Relaxed crystal structures

LaSc3(BO3)4 (R32), relaxed in HSE06:
{"group": "R32", "cell": {"a": 9.814, "c": 7.998}, "sites": [["La", "3a", 0, 0, 0], ["Sc", "9d", 0.452, 0, 0], ["B", "3b", 0, 0, 0.5], ["B", "9e", 0.55, 0, 0.5], ["O", "9e", 0.1403, 0, 0.5], ["O", "9e", 0.4097, 0, 0.5], ["O", "18f", 0.0199, 0.8076, 0.1822]]}

PrScO3 (Pnma), relaxed in HSE06:
{"group": "Pnma", "cell": {"a": 5.805, "b": 8.041, "c": 5.606}, "sites": [["Pr", "4c", 0.0535, 0.25, 0.4853], ["Sc", "4a", 0, 0, 0], ["O", "4c", 0.4622, 0.25, 0.6038], ["O", "8d", 0.2023, 0.5553, 0.7017]]}

HoScO3 (Pnma), relaxed in HSE06:
{"group": "Pnma", "cell": {"a": 5.677, "b": 7.903, "c": 5.389}, "sites": [["Ho", "4c", 0.0623, 0.25, 0.4789], ["Sc", "4a", 0, 0, 0], ["O", "4c", 0.441, 0.25, 0.6322], ["O", "8d", 0.1939, 0.5695, 0.6914]]}

Pr3ScO6 (R-3), relaxed in HSE06:
{"group": "R-3", "cell": {"a": 9.886, "c": 11.366}, "sites": [["Pr", "18f", 0.0405, 0.2669, 0.2052], ["Sc", "3a", 0, 0, 0], ["Sc", "3b", 0, 0, 0.5], ["O", "18f", 0.0291, 0.2036, 0.4057], ["O", "18f", 0.0273, 0.1817, 0.8853]]}
